Relaxed structures from a DFT study of these cases:
- tricarbonyl(trimethylenemethane)ruthenium adsorbed on a full inhibitor layer of bis(dimethylamino)dimethylsilane (bound by SiMe2(NMe2)2 + H* → SiC4H12N* + C2H7N; 2.0 per nm²) on β-Si3N4(0001) with 6.0 OH and 6.0 NH per nm²
- the reaction [C4H12NSi]* + Ru(tmm)(CO)3 → [C4H12NSi]Ru(tmm)(CO)2* + CO (Ru(tmm)(CO)3 = tricarbonyl(trimethylenemethane)ruthenium) at a full inhibitor layer of bis(dimethylamino)dimethylsilane (bound by SiMe2(NMe2)2 + H* → SiC4H12N* + C2H7N; 2.0 per nm²) on β-Si3N4(0001) with 6.0 OH and 6.0 NH per nm²
- the reaction Ru(tmm)(CO)3 → Ru(tmm)(CO)2* + CO (Ru(tmm)(CO)3 = tricarbonyl(trimethylenemethane)ruthenium) at a full inhibitor layer of bis(dimethylamino)dimethylsilane (bound by SiMe2(NMe2)2 + H* → SiC4H12N* + C2H7N; 2.0 per nm²) on β-Si3N4(0001) with 6.0 OH and 6.0 NH per nm²
- the reaction O-H* + Ru(tmm)(CO)3 → O-Ru(CO)3(tmm·H)* (Ru(tmm)(CO)3 = tricarbonyl(trimethylenemethane)ruthenium) at a full inhibitor layer of bis(dimethylamino)dimethylsilane (bound by SiMe2(NMe2)2 + H* → SiC4H12N* + C2H7N; 2.0 per nm²) on β-Si3N4(0001) with 6.0 OH and 6.0 NH per nm²
- tricarbonyl(trimethylenemethane)ruthenium adsorbed on a full inhibitor layer of bis(dimethylamino)dimethylsilane (bound by SiMe2(NMe2)2 + H* → SiC4H12N* + C2H7N; 2.0 per nm²), less one molecule per cell, on β-Si3N4(0001) with 6.0 OH and 6.0 NH per nm²
- the reaction O-H* + Ru(tmm)(CO)3 → O-Ru(CO)3(tmm·H)* (Ru(tmm)(CO)3 = tricarbonyl(trimethylenemethane)ruthenium) at a full inhibitor layer of bis(dimethylamino)dimethylsilane (bound by SiMe2(NMe2)2 + H* → SiC4H12N* + C2H7N; 2.0 per nm²), less one molecule per cell, on β-Si3N4(0001) with 6.0 OH and 6.0 NH per nm²
- the reaction Ru(tmm)(CO)3 → Ru(tmm)(CO)2* + CO (Ru(tmm)(CO)3 = tricarbonyl(trimethylenemethane)ruthenium) at a full inhibitor layer of bis(dimethylamino)dimethylsilane (bound by SiMe2(NMe2)2 + H* → SiC4H12N* + C2H7N; 2.0 per nm²), less one molecule per cell, on β-Si3N4(0001) with 6.0 OH and 6.0 NH per nm²
- the reaction [C4H12NSi]* + Ru(tmm)(CO)3 → [C4H12NSi]Ru(tmm)(CO)2* + CO (Ru(tmm)(CO)3 = tricarbonyl(trimethylenemethane)ruthenium) at a full inhibitor layer of bis(dimethylamino)dimethylsilane (bound by SiMe2(NMe2)2 + H* → SiC4H12N* + C2H7N; 2.0 per nm²), less one molecule per cell, on β-Si3N4(0001) with 6.0 OH and 6.0 NH per nm²

They can include metastable forms and reference structures, such as a clean host or a free molecule. Learned potentials proposed many of the starting structures, and made any amorphous part.

A slab (C15H64N62O12RuSi47), relaxed in r2SCAN+rVV10 with the first 60 atoms held:
201
Lattice="13.1581 0 0 -6.5791 11.3953 0 0 0 32.5" pbc="T T F"
H 10.907 0.976 6
H 6.859 1.361 6
H 1.971 1.461 6
H 4.328 4.775 6
H 0.28 5.159 6
H 8.55 5.26 6
H -2.251 8.573 6
H 6.859 8.958 6
H 1.971 9.058 6
H 4.546 1.866 6.36
H -0.657 2.727 6.36
H 9.269 3.005 6.359
H -2.033 5.664 6.36
H 5.922 6.525 6.36
H 2.689 6.803 6.359
H 4.546 9.463 6.36
H -0.657 10.323 6.36
H -3.89 10.602 6.359
N 8.772 0 7.197
Si 10.487 0.212 7.197
Si 7.731 1.379 7.197
Si 1.52 2.207 7.197
N -0.203 2.392 7.197
N 4.609 2.426 7.197
N 8.752 2.779 7.197
N 2.193 3.798 7.197
Si 3.908 4.011 7.197
Si 1.152 5.177 7.197
Si 8.099 6.006 7.197
N -1.97 6.225 7.197
N 6.376 6.191 7.197
N 2.173 6.577 7.197
N -4.386 7.597 7.197
Si -2.672 7.809 7.197
Si 7.731 8.975 7.197
Si 1.52 9.804 7.197
N -0.203 9.989 7.197
N 4.609 10.023 7.197
N -4.406 10.375 7.197
N 4.386 0 8.649
N 10.985 1.02 8.649
N 1.97 1.372 8.649
N 6.783 1.406 8.649
Si 5.059 1.591 8.649
Si -1.152 2.42 8.649
Si 9.251 3.586 8.649
N -2.193 3.799 8.649
N 4.406 4.818 8.649
N 0.203 5.205 8.649
N 8.549 5.171 8.649
Si -1.52 5.389 8.649
Si 5.427 6.218 8.649
Si 2.672 7.384 8.649
N 4.386 7.597 8.649
N -2.173 8.617 8.649
N 1.97 8.969 8.649
N 6.782 9.003 8.649
Si 5.059 9.188 8.649
Si -1.152 10.017 8.649
Si -3.908 11.183 8.649
N 8.771 0 10.112
Si 10.49 0.2 10.098
Si 7.738 1.386 10.102
Si 1.506 2.209 10.094
N -0.22 2.394 10.094
N 4.619 2.412 10.102
N 8.762 2.789 10.096
N 2.189 3.799 10.12
Si 3.91 3.997 10.1
Si 1.16 5.192 10.099
Si 8.084 6.008 10.092
N -1.962 6.212 10.103
N 6.358 6.191 10.098
N 2.185 6.591 10.098
N 8.771 7.596 10.121
Si -2.669 7.798 10.1
Si 7.737 8.986 10.102
Si 1.51 9.806 10.096
N -0.218 9.988 10.1
N 4.624 10.011 10.102
N -4.393 10.384 10.098
N 10.973 1.014 11.548
N 1.964 1.377 11.535
N 8.544 5.178 11.533
N 1.977 8.985 11.538
N 6.801 1.418 11.557
Si 5.082 1.586 11.568
Si -1.159 2.405 11.558
Si 9.247 3.6 11.552
N 4.39 4.808 11.551
N 0.22 5.23 11.55
Si -1.497 5.385 11.564
Si 5.411 6.204 11.56
Si 2.668 7.406 11.561
N -2.18 8.602 11.559
N 6.802 9.016 11.558
Si 5.081 9.187 11.57
Si -1.153 10.002 11.568
Si -3.907 11.2 11.555
N -2.194 3.8 11.666
N 4.387 7.599 11.665
N -2.19 11.391 11.663
N -0.136 2.414 12.912
N 6.432 6.204 12.921
N -0.135 9.977 12.93
Si 10.48 0.228 13.008
Si 7.715 1.351 13.034
Si 1.545 2.215 12.996
N 4.58 2.462 12.95
N 8.749 2.738 12.97
Si 3.899 4.02 13.012
Si 1.148 5.146 13.018
Si 8.109 6.008 12.99
N -2.006 6.246 12.982
N 2.167 6.53 12.959
Si -2.69 7.823 13.008
Si 7.718 8.949 13.029
Si 1.551 9.817 13.004
N 4.59 10.067 12.959
N -4.407 10.33 12.968
N 8.78 0.004 13.132
N 2.197 3.793 13.159
N 8.772 7.584 13.158
H 9.542 2.623 13.6
H -2.501 5.608 13.605
H 2.921 6.488 13.641
H -3.619 10.237 13.608
H 4.309 1.843 13.707
H -0.562 2.834 13.728
H 4.271 9.445 13.697
H 5.989 6.568 13.754
H -0.606 10.205 13.797
H 1.86 0.401 14.144
H 8.459 4.176 14.089
H -0.546 5.798 14.202
O 10.946 1.114 14.294
O 2.016 1.351 14.308
O 4.369 4.885 14.307
O 8.617 5.126 14.281
O 0.175 5.157 14.333
H 1.777 8.082 14.32
O -2.214 8.735 14.301
O 2.06 9.008 14.336
O 6.817 1.334 14.392
O 6.819 8.931 14.393
H 6.308 9.731 14.618
H 6.317 2.13 14.652
H -2.604 8.459 15.143
H 0.374 2.251 15.848
H -3.453 6.452 15.82
Si 11.355 1.029 15.887
H 3.569 2.148 15.894
H -0.99 3.359 15.947
Si 4.697 4.729 15.913
H 6.912 5.826 15.909
H 5.611 7.006 15.967
H 3.664 9.842 16.027
N 5.398 3.167 16.228
N 5.502 10.877 16.227
H 4.949 1.111 16.266
C -0.612 2.392 16.293
C 5.935 6.035 16.348
H 2.311 4.281 16.425
O 0.189 7.623 16.37
H 8.514 7.736 16.35
H 8.981 0.591 16.46
C 4.472 2.069 16.5
H 5.052 8.84 16.46
H 0.877 0.163 16.632
C -3.85 7.051 16.629
C 4.58 9.813 16.62
H 9.408 2.281 16.693
H 2.703 5.978 16.653
C 9.766 1.256 16.827
H 7.325 3.807 16.805
C 3.079 4.961 16.803
H 7.212 9.822 16.822
H 7.022 2.076 16.969
C -0.76 7.744 16.994
C 6.751 10.803 16.977
C 6.576 3.066 17.085
H -0.483 2.463 17.377
H 6.065 6.13 17.43
H -2.27 5.077 17.451
H 4.168 2.038 17.556
H 4.301 9.875 17.683
O -3.134 10.779 17.661
C -2.778 9.702 17.811
H 9.89 1.087 17.9
H 3.18 4.799 17.879
C 9.289 6.46 17.933
Ru -2.342 7.863 18.077
H 6.603 10.935 18.061
H 6.335 3.202 18.151
C -2.73 5.656 18.243
H 8.048 8.031 18.766
C 8.836 7.318 18.981
H -2.619 5.266 19.247
C -1.402 8.076 19.729
H 8.904 6.976 20.006
O -0.862 8.17 20.734

A slab (C8H58N62O9Si47), relaxed in r2SCAN+rVV10 with the first 60 atoms held:
184
Lattice="13.1581 0 0 -6.5791 11.3953 0 0 0 25" pbc="T T F"
H 10.907 0.976 6
H 6.859 1.361 6
H 1.971 1.461 6
H 4.328 4.775 6
H 0.28 5.159 6
H 8.55 5.26 6
H -2.251 8.573 6
H 6.859 8.958 6
H 1.971 9.058 6
H 4.546 1.866 6.36
H -0.657 2.727 6.36
H 9.269 3.005 6.359
H -2.033 5.664 6.36
H 5.922 6.525 6.36
H 2.689 6.803 6.359
H 4.546 9.463 6.36
H -0.657 10.323 6.36
H -3.89 10.602 6.359
N 8.772 0 7.197
Si 10.487 0.212 7.197
Si 7.731 1.379 7.197
Si 1.52 2.207 7.197
N -0.203 2.392 7.197
N 4.609 2.426 7.197
N 8.752 2.779 7.197
N 2.193 3.798 7.197
Si 3.908 4.011 7.197
Si 1.152 5.177 7.197
Si 8.099 6.006 7.197
N -1.97 6.225 7.197
N 6.376 6.191 7.197
N 2.173 6.577 7.197
N -4.386 7.597 7.197
Si -2.672 7.809 7.197
Si 7.731 8.975 7.197
Si 1.52 9.804 7.197
N -0.203 9.989 7.197
N 4.609 10.023 7.197
N -4.406 10.375 7.197
N 4.386 0 8.649
N 10.985 1.02 8.649
N 1.97 1.372 8.649
N 6.783 1.406 8.649
Si 5.059 1.591 8.649
Si -1.152 2.42 8.649
Si 9.251 3.586 8.649
N -2.193 3.799 8.649
N 4.406 4.818 8.649
N 0.203 5.205 8.649
N 8.549 5.171 8.649
Si -1.52 5.389 8.649
Si 5.427 6.218 8.649
Si 2.672 7.384 8.649
N 4.386 7.597 8.649
N -2.173 8.617 8.649
N 1.97 8.969 8.649
N 6.782 9.003 8.649
Si 5.059 9.188 8.649
Si -1.152 10.017 8.649
Si -3.908 11.183 8.649
N 8.771 -0.001 10.113
Si 10.489 0.2 10.098
Si 7.737 1.387 10.103
Si 1.505 2.211 10.093
N -0.221 2.395 10.095
N 4.62 2.412 10.102
N 8.76 2.79 10.098
N 2.19 3.8 10.12
Si 3.911 3.998 10.102
Si 1.16 5.192 10.099
Si 8.085 6.007 10.094
N -1.961 6.211 10.103
N 6.359 6.189 10.099
N 2.187 6.59 10.098
N 8.771 7.596 10.12
Si -2.669 7.797 10.098
Si 7.738 8.985 10.1
Si 1.51 9.805 10.096
N -0.218 9.988 10.099
N 4.622 10.011 10.101
N -4.394 10.385 10.096
N 10.97 1.013 11.548
N 1.963 1.379 11.534
N 8.545 5.18 11.539
N 1.973 8.98 11.538
N 6.801 1.417 11.558
Si 5.082 1.585 11.566
Si -1.163 2.406 11.557
Si 9.243 3.601 11.557
N 4.392 4.806 11.557
N 0.221 5.231 11.552
Si -1.498 5.384 11.565
Si 5.416 6.201 11.563
Si 2.672 7.405 11.558
N -2.18 8.603 11.555
N 6.802 9.017 11.555
Si 5.081 9.187 11.568
Si -1.154 10.003 11.565
Si -3.909 11.202 11.551
N 10.962 3.8 11.665
N 4.391 7.597 11.664
N -2.192 11.391 11.659
N -0.139 2.42 12.91
N 4.579 2.456 12.95
N 6.437 6.2 12.927
N -0.141 9.976 12.929
Si 10.476 0.227 13.008
Si 7.712 1.35 13.038
Si 1.541 2.216 12.994
N 8.744 2.738 12.974
Si 3.903 4.015 13.018
Si 1.15 5.146 13.019
Si 8.116 6.013 12.999
N -2.003 6.249 12.979
N 2.178 6.528 12.962
Si -2.689 7.821 13.002
Si 7.716 8.952 13.026
Si 1.545 9.813 13.005
N 4.585 10.065 12.954
N -4.409 10.334 12.964
N 8.775 -0.001 13.138
N 2.2 3.793 13.163
N -4.384 7.593 13.153
H 9.534 2.63 13.608
H -2.489 5.62 13.618
H 2.949 6.457 13.622
H -3.616 10.241 13.596
H 4.303 1.834 13.703
H -0.569 2.824 13.732
H 4.275 9.444 13.696
H 5.993 6.566 13.759
H -0.606 10.22 13.795
H 1.839 0.391 14.119
H 8.476 4.21 14.147
H -0.543 5.799 14.213
H 1.829 8.034 14.224
O 10.946 1.109 14.293
O 1.997 1.339 14.301
O 4.379 4.87 14.319
O 0.186 5.167 14.339
O 8.643 5.162 14.302
O -2.216 8.722 14.311
O 2.04 8.978 14.326
O 6.812 1.321 14.394
O 6.81 8.934 14.382
H 6.307 9.736 14.617
H 6.304 2.109 14.668
H -2.729 8.511 15.097
H 0.351 2.236 15.841
H 3.48 2.183 15.816
Si 11.342 1.005 15.89
Si 4.719 4.7 15.923
H 6.989 5.712 15.945
H -1.018 3.336 15.994
H 5.732 6.938 16.004
H 3.647 9.83 15.985
H 4.787 1.069 16.228
N 5.344 3.099 16.228
N 5.49 10.849 16.212
C -0.626 2.365 16.309
H 8.968 0.544 16.436
H 2.313 4.373 16.435
C 6.013 5.949 16.373
H 5.031 8.803 16.366
C 4.352 2.049 16.455
C 4.567 9.773 16.569
H 0.849 0.141 16.664
H 9.377 2.236 16.682
H 2.8 6.037 16.71
C 9.743 1.214 16.816
C 3.119 4.998 16.827
H 7.194 9.792 16.823
H 7.265 3.653 16.898
H 6.9 1.931 17
C 6.725 10.768 16.985
C 6.482 2.931 17.128
H -0.474 2.416 17.391
H 4.006 2.026 17.499
H 6.125 6.027 17.457
H 4.296 9.795 17.635
H 9.857 1.042 17.889
H 3.213 4.8 17.897
H 6.556 10.882 18.066
H 6.203 3.047 18.186

A slab (C15H64N62O12RuSi47), relaxed in r2SCAN+rVV10 with the first 60 atoms held:
201
Lattice="13.1581 0 0 -6.5791 11.3953 0 0 0 32.5" pbc="T T F"
H 10.907 0.976 6
H 6.859 1.361 6
H 1.971 1.461 6
H 4.328 4.775 6
H 0.28 5.159 6
H 8.55 5.26 6
H -2.251 8.573 6
H 6.859 8.958 6
H 1.971 9.058 6
H 4.546 1.866 6.36
H -0.657 2.727 6.36
H 9.269 3.005 6.359
H -2.033 5.664 6.36
H 5.922 6.525 6.36
H 2.689 6.803 6.359
H 4.546 9.463 6.36
H -0.657 10.323 6.36
H -3.89 10.602 6.359
N 8.772 0 7.197
Si 10.487 0.212 7.197
Si 7.731 1.379 7.197
Si 1.52 2.207 7.197
N -0.203 2.392 7.197
N 4.609 2.426 7.197
N 8.752 2.779 7.197
N 2.193 3.798 7.197
Si 3.908 4.011 7.197
Si 1.152 5.177 7.197
Si 8.099 6.006 7.197
N -1.97 6.225 7.197
N 6.376 6.191 7.197
N 2.173 6.577 7.197
N -4.386 7.597 7.197
Si -2.672 7.809 7.197
Si 7.731 8.975 7.197
Si 1.52 9.804 7.197
N -0.203 9.989 7.197
N 4.609 10.023 7.197
N -4.406 10.375 7.197
N 4.386 0 8.649
N 10.985 1.02 8.649
N 1.97 1.372 8.649
N 6.783 1.406 8.649
Si 5.059 1.591 8.649
Si -1.152 2.42 8.649
Si 9.251 3.586 8.649
N -2.193 3.799 8.649
N 4.406 4.818 8.649
N 0.203 5.205 8.649
N 8.549 5.171 8.649
Si -1.52 5.389 8.649
Si 5.427 6.218 8.649
Si 2.672 7.384 8.649
N 4.386 7.597 8.649
N -2.173 8.617 8.649
N 1.97 8.969 8.649
N 6.782 9.003 8.649
Si 5.059 9.188 8.649
Si -1.152 10.017 8.649
Si -3.908 11.183 8.649
N 8.772 -0.001 10.111
Si 10.49 0.199 10.1
Si 7.738 1.384 10.103
Si 1.507 2.21 10.091
N -0.219 2.393 10.095
N 4.625 2.414 10.103
N 8.76 2.788 10.096
N 2.191 3.8 10.121
Si 3.913 3.997 10.101
Si 1.161 5.191 10.096
Si 8.088 6.01 10.093
N -1.963 6.211 10.101
N 6.361 6.192 10.094
N 2.187 6.588 10.094
N -4.386 7.599 10.126
Si -2.664 7.803 10.126
Si 7.739 8.986 10.098
Si 1.506 9.806 10.09
N -0.222 9.987 10.106
N 4.625 10.012 10.102
N -4.393 10.384 10.09
N 1.969 1.38 11.529
N 0.221 5.235 11.549
N 8.542 5.177 11.537
Si 2.674 7.409 11.546
N 1.984 8.986 11.525
Si -3.901 11.202 11.54
N 10.98 1.001 11.557
N 6.806 1.408 11.563
Si 5.088 1.582 11.567
Si -1.158 2.398 11.559
Si 9.244 3.598 11.553
N 4.395 4.81 11.553
Si -1.501 5.374 11.554
Si 5.415 6.207 11.553
N -2.173 8.582 11.606
N 6.804 9.024 11.555
Si 5.084 9.187 11.568
Si -1.161 9.989 11.578
N -2.189 11.391 11.648
N 10.963 3.788 11.653
N 4.389 7.6 11.656
N -0.13 2.415 12.911
N 4.594 2.465 12.95
N 6.431 6.227 12.912
N -0.151 9.974 12.946
N -4.385 10.319 12.944
Si 10.483 0.22 13.019
Si 7.718 1.348 13.044
Si 1.553 2.221 12.987
N 8.753 2.735 12.97
Si 3.911 4.02 13.015
Si 1.154 5.149 13.012
Si 8.108 6.022 12.991
N -2.019 6.194 12.986
N 2.189 6.531 12.957
Si 7.741 8.937 13.013
Si 1.533 9.817 12.985
N 4.587 10.046 12.977
Si -2.645 7.808 13.117
N 2.2 11.389 13.138
N 2.207 3.8 13.16
N -4.369 7.584 13.17
H -2.573 5.542 13.538
H 9.539 2.639 13.611
H 2.978 6.429 13.592
H 4.147 9.418 13.647
H -3.58 10.2 13.555
H 4.34 1.844 13.71
H -0.568 2.78 13.746
H 6 6.632 13.732
H -0.667 9.798 13.806
H 1.899 0.394 14.08
H 8.418 4.19 14.112
H -0.624 5.73 14.064
H 1.904 7.992 14.088
O 10.965 1.087 14.31
O 2.039 1.343 14.281
O 4.371 4.891 14.315
O 8.569 5.141 14.293
O 0.166 5.197 14.312
O 2.045 8.944 14.265
O 6.836 1.359 14.412
O 6.814 8.963 14.367
H 6.127 9.65 14.366
O -2.151 8.569 14.453
H 6.396 2.185 14.69
H -2.813 10.853 15.349
H -4.462 10.16 15.486
H 3.689 2.209 15.788
Si 11.24 1.017 15.94
Si 4.76 4.784 15.909
H 6.956 5.948 15.895
H 0.46 1.745 15.989
H -0.628 3.125 15.951
O -2.439 4.789 16.012
C -2.278 5.917 15.974
H 5.62 7.096 15.966
H 3.083 10.127 15.971
C -3.602 10.54 16.031
H 5.057 1.183 16.231
N 5.495 3.232 16.218
C 0.052 7.609 16.208
C 5.971 6.127 16.331
H 4.247 8.846 16.258
H 8.815 0.963 16.357
C -0.491 2.124 16.368
C 4.56 2.135 16.442
H 9.42 2.61 16.415
O 1.17 7.502 16.395
Ru -1.859 7.74 16.405
N 5.033 10.798 16.425
H 2.379 4.356 16.464
H 2.659 0.035 16.582
C 3.942 9.85 16.579
C 9.645 1.583 16.705
H 8.397 8.232 16.665
H 7.359 3.901 16.938
C 3.193 4.946 16.896
H 2.86 5.983 16.934
H 6.533 9.459 17.01
C -3.115 9.551 17.026
H 7.051 2.177 17.135
H -6.186 11.164 17.141
C 6.591 3.166 17.178
H -1.223 10.541 17.163
C -3.87 8.38 17.265
C 6.158 10.454 17.271
H 6.083 6.211 17.415
H 4.195 2.104 17.481
H -0.412 2.241 17.454
C -1.812 9.714 17.543
H 3.613 9.773 17.628
H 9.674 1.541 17.797
H 3.347 4.61 17.926
C -1.583 7.043 18.101
H 6.255 3.335 18.214
H -3.882 7.907 18.24
H 5.882 10.437 18.338
H -1.563 9.409 18.552
O -1.4 6.574 19.13

A slab (C15H64N62O12RuSi47), relaxed in r2SCAN+rVV10 with the first 60 atoms held:
201
Lattice="13.1581 0 0 -6.5791 11.3953 0 0 0 32.5" pbc="T T F"
H 10.907 0.976 6
H 6.859 1.361 6
H 1.971 1.461 6
H 4.328 4.775 6
H 0.28 5.159 6
H 8.55 5.26 6
H -2.251 8.573 6
H 6.859 8.958 6
H 1.971 9.058 6
H 4.546 1.866 6.36
H -0.657 2.727 6.36
H 9.269 3.005 6.359
H -2.033 5.664 6.36
H 5.922 6.525 6.36
H 2.689 6.803 6.359
H 4.546 9.463 6.36
H -0.657 10.323 6.36
H -3.89 10.602 6.359
N 8.772 0 7.197
Si 10.487 0.212 7.197
Si 7.731 1.379 7.197
Si 1.52 2.207 7.197
N -0.203 2.392 7.197
N 4.609 2.426 7.197
N 8.752 2.779 7.197
N 2.193 3.798 7.197
Si 3.908 4.011 7.197
Si 1.152 5.177 7.197
Si 8.099 6.006 7.197
N -1.97 6.225 7.197
N 6.376 6.191 7.197
N 2.173 6.577 7.197
N -4.386 7.597 7.197
Si -2.672 7.809 7.197
Si 7.731 8.975 7.197
Si 1.52 9.804 7.197
N -0.203 9.989 7.197
N 4.609 10.023 7.197
N -4.406 10.375 7.197
N 4.386 0 8.649
N 10.985 1.02 8.649
N 1.97 1.372 8.649
N 6.783 1.406 8.649
Si 5.059 1.591 8.649
Si -1.152 2.42 8.649
Si 9.251 3.586 8.649
N -2.193 3.799 8.649
N 4.406 4.818 8.649
N 0.203 5.205 8.649
N 8.549 5.171 8.649
Si -1.52 5.389 8.649
Si 5.427 6.218 8.649
Si 2.672 7.384 8.649
N 4.386 7.597 8.649
N -2.173 8.617 8.649
N 1.97 8.969 8.649
N 6.782 9.003 8.649
Si 5.059 9.188 8.649
Si -1.152 10.017 8.649
Si -3.908 11.183 8.649
N 8.772 -0.001 10.112
Si 10.49 0.199 10.101
Si 7.738 1.385 10.103
Si 1.506 2.21 10.09
N -0.22 2.393 10.096
N 4.625 2.414 10.103
N 8.76 2.788 10.097
N 2.191 3.8 10.12
Si 3.912 3.997 10.1
Si 1.16 5.191 10.096
Si 8.089 6.01 10.094
N -1.963 6.211 10.102
N 6.362 6.192 10.094
N 2.186 6.588 10.094
N -4.385 7.599 10.126
Si -2.663 7.803 10.126
Si 7.739 8.986 10.098
Si 1.506 9.806 10.09
N -0.222 9.988 10.106
N 4.624 10.011 10.102
N -4.393 10.384 10.09
N 1.969 1.38 11.528
N 0.221 5.235 11.55
N 8.543 5.177 11.538
Si 2.674 7.408 11.545
N 1.983 8.986 11.524
Si -3.901 11.202 11.539
N 10.98 1 11.559
N 6.806 1.408 11.564
Si 5.088 1.582 11.566
Si -1.159 2.398 11.56
Si 9.244 3.598 11.553
N 4.395 4.809 11.552
Si -1.501 5.376 11.556
Si 5.416 6.206 11.552
N -2.174 8.583 11.606
N 6.803 9.025 11.553
Si 5.083 9.185 11.566
Si -1.161 9.989 11.578
N -2.189 11.392 11.647
N 10.963 3.789 11.654
N 4.39 7.599 11.655
N -0.13 2.414 12.912
N 4.593 2.465 12.95
N 6.432 6.226 12.912
N -0.152 9.973 12.946
N -4.384 10.318 12.941
Si 10.482 0.218 13.021
Si 7.718 1.348 13.044
Si 1.552 2.221 12.986
N 8.753 2.734 12.971
Si 3.911 4.02 13.013
Si 1.155 5.149 13.013
Si 8.109 6.022 12.992
N -2.017 6.197 12.988
N 2.19 6.53 12.956
Si 7.741 8.937 13.011
Si 1.532 9.815 12.985
N 4.585 10.042 12.979
Si -2.645 7.81 13.118
N 2.199 11.388 13.139
N 2.207 3.8 13.159
N -4.369 7.585 13.171
H -2.569 5.545 13.543
H 9.539 2.639 13.612
H 2.981 6.428 13.59
H 4.131 9.414 13.641
H -3.579 10.198 13.553
H 4.335 1.843 13.708
H 6.001 6.634 13.731
H -0.57 2.773 13.75
H -0.669 9.8 13.806
H 1.901 0.394 14.076
H 8.418 4.192 14.118
H -0.618 5.735 14.071
H 1.902 7.989 14.085
O 10.966 1.08 14.313
O 2.04 1.343 14.278
O 4.371 4.894 14.31
O 8.572 5.143 14.296
O 0.171 5.2 14.316
O 2.045 8.94 14.264
H 6.097 9.632 14.321
O 6.835 1.36 14.413
O 6.806 8.967 14.358
O -2.156 8.577 14.453
H 6.393 2.186 14.685
H -2.835 10.867 15.352
H -4.484 10.17 15.474
H 3.679 2.22 15.79
Si 11.212 0.996 15.948
Si 4.749 4.796 15.906
H 6.941 5.969 15.895
H 0.444 1.687 15.962
H -0.625 3.081 16.015
O -2.408 4.8 16.008
C -2.266 5.931 15.977
H 5.598 7.111 15.957
C -3.63 10.552 16.026
H 2.968 10.159 16.059
H 5.047 1.197 16.241
N 5.481 3.247 16.229
C 0.038 7.655 16.243
H 8.781 1.017 16.333
C 5.953 6.145 16.327
H 4.1 8.846 16.317
C -0.49 2.062 16.385
C 4.547 2.148 16.448
H 9.434 2.646 16.39
O 1.155 7.573 16.449
Ru -1.877 7.759 16.414
H 2.372 4.346 16.463
N 4.947 10.773 16.455
H 2.624 0.046 16.575
H 8.371 8.239 16.644
C 3.835 9.859 16.645
C 9.624 1.613 16.689
C 3.171 4.97 16.873
H 2.821 6.001 16.856
H 7.343 3.918 16.953
H 6.423 9.378 16.97
C -3.149 9.563 17.024
H -6.229 11.064 17.085
H 7.035 2.196 17.155
C 6.574 3.185 17.193
C 6.095 10.385 17.249
H -1.265 10.563 17.177
C -3.902 8.388 17.253
H 6.062 6.235 17.412
H -0.377 2.125 17.472
H 4.176 2.117 17.486
C -1.852 9.733 17.554
H 3.536 9.795 17.703
H 9.638 1.577 17.781
H 3.321 4.689 17.92
C -1.619 7.077 18.118
H 6.234 3.356 18.228
H -3.923 7.914 18.227
H 5.865 10.375 18.326
H -1.611 9.433 18.566
O -1.455 6.625 19.157
